Relaxed structures: Fm-3m ErSb(100) on Fm-3m SrS(100)

5 cells of ErSb(100) on 5 of SrS(100), with [03-1] along [01-3]; the film is strained by −1.6% and −1.6% in the plane and +0.5% along its normal. The learned potential PET-MAD placed the film on the substrate, for up to three pairs of terminations. DFT then relaxed up to 6 Å on each side of the interface, with the rest of the substrate held and the rest of the film rigid, and the same atoms of each slab alone.

The interface (20 Er, 30 S, 20 Sb and 30 Sr atoms), relaxed in r2SCAN+rVV10:
100
Lattice="4.2603 8.5205 0 -8.5205 4.2603 0 0 0 43.2" pbc="T T F"
Sr -2.126 2.133 7.631
S -8.517 4.264 7.585
S -4.257 4.264 7.585
S 0.004 4.264 7.585
Sr -6.387 6.393 7.631
Sr -2.126 6.393 7.631
Sr 2.134 6.393 7.631
S -4.257 8.524 7.585
S 0.004 8.524 7.585
Sr -2.126 10.653 7.631
S -2.127 2.134 10.588
Sr -8.516 4.264 10.573
Sr -4.255 4.264 10.573
Sr 0.005 4.264 10.573
S -6.387 6.395 10.588
S -2.127 6.395 10.588
S 2.133 6.395 10.588
Sr -4.255 8.524 10.573
Sr 0.005 8.524 10.573
S -2.127 10.655 10.588
S 0 0 13.595
Sr -2.13 2.13 13.595
S -4.26 4.26 13.595
S 0 4.26 13.595
Sr -6.39 6.39 13.595
Sr -2.13 6.39 13.595
Sr 2.13 6.39 13.595
S -4.26 8.521 13.595
S 0 8.521 13.595
Sr -2.13 10.651 13.595
Sr 0 0 16.607
S -2.13 2.13 16.607
Sr -4.26 4.26 16.607
Sr 0 4.26 16.607
S -6.39 6.39 16.607
S -2.13 6.39 16.607
S 2.13 6.39 16.607
Sr -4.26 8.521 16.607
Sr 0 8.521 16.607
S -2.13 10.651 16.607
Sr -2.116 2.132 19.616
S -4.289 4.236 19.633
S -0.001 4.259 19.574
Sr -6.394 6.404 19.616
Sr -2.128 6.374 19.616
Sr 2.114 6.387 19.616
S -4.233 8.543 19.634
S -0.024 8.547 19.633
Sr -2.131 10.65 19.61
S -4.237 12.752 19.633
S -2.088 2.124 22.549
S -2.136 6.345 22.549
S -6.388 6.432 22.549
S 2.085 6.393 22.549
Sr -4.272 4.292 22.616
Sr -0.001 4.258 22.603
Sr -4.251 8.485 22.616
Sr 0.032 8.529 22.616
Sr 4.225 8.509 22.616
S -2.131 10.649 23.013
Er -2.13 10.649 25.797
Sb -5.948 5.112 26.041
Sb 3.407 6.831 26.041
Sb -2.572 7.666 26.041
Sb 0.853 10.207 26.041
Sb 0 4.259 26.106
Er -0.442 1.286 26.366
Er -2.973 4.701 26.366
Er 0.442 7.232 26.366
Er -5.547 8.077 26.366
Er 0 4.259 29.221
Er -5.968 5.073 29.192
Er -2.552 7.704 29.192
Er 0.815 10.227 29.192
Sb -2.13 10.649 29.206
Er -5.075 11.072 29.192
Sb -0.432 1.278 29.311
Sb -2.981 4.692 29.311
Sb 0.433 7.24 29.311
Sb -5.539 8.086 29.311
Sb -3.408 1.703 32.268
Sb 0 4.259 32.268
Sb -5.964 5.111 32.268
Sb 3.409 6.816 32.268
Sb -2.556 7.668 32.268
Er -0.426 1.275 32.356
Er -2.982 4.683 32.356
Er 0.426 7.239 32.356
Er -5.538 8.092 32.356
Er -2.13 10.648 32.356
Er -0.002 4.259 35.27
Er -5.966 5.111 35.27
Er 3.406 6.815 35.27
Er -2.558 7.667 35.27
Er 0.85 10.223 35.27
Sb -0.426 1.277 35.563
Sb -2.982 4.685 35.563
Sb 0.426 7.241 35.563
Sb -5.538 8.094 35.563
Sb -2.13 10.65 35.563

The strained slab of Fm-3m ErSb(100) alone (20 Er and 20 Sb atoms), relaxed in r2SCAN+rVV10:
40
Lattice="4.2603 8.5205 0 -8.5205 4.2603 0 0 0 23.04" pbc="T T F"
Sb -3.407 1.704 6.795
Sb 0.001 4.26 6.795
Sb -5.963 5.112 6.795
Sb -2.555 7.669 6.795
Sb -5.111 11.077 6.795
Er -0.425 1.278 7.063
Er -2.981 4.686 7.063
Er 0.427 7.242 7.063
Er -5.537 8.094 7.063
Er -2.129 10.651 7.063
Er 0 4.259 9.941
Er -5.964 5.111 9.941
Er -2.556 7.667 9.941
Er 0.853 10.223 9.941
Er -5.112 11.075 9.941
Sb -0.426 1.277 10.047
Sb -2.982 4.685 10.047
Sb 0.427 7.241 10.047
Sb -5.538 8.093 10.047
Sb -2.13 10.649 10.047
Sb -0.002 4.257 13.024
Sb -5.966 5.109 13.024
Sb 3.406 6.813 13.024
Sb -2.558 7.665 13.024
Sb 0.85 10.221 13.024
Er -0.428 1.272 13.113
Er -2.984 4.681 13.113
Er 0.424 7.237 13.113
Er -5.54 8.089 13.113
Er -2.132 10.645 13.113
Er -0.004 4.256 16.026
Er -5.969 5.108 16.026
Er 3.404 6.812 16.026
Er -2.561 7.664 16.026
Er 0.848 10.22 16.026
Sb -0.428 1.274 16.32
Sb -2.985 4.683 16.32
Sb 0.424 7.239 16.32
Sb -5.541 8.091 16.32
Sb -2.133 10.647 16.32
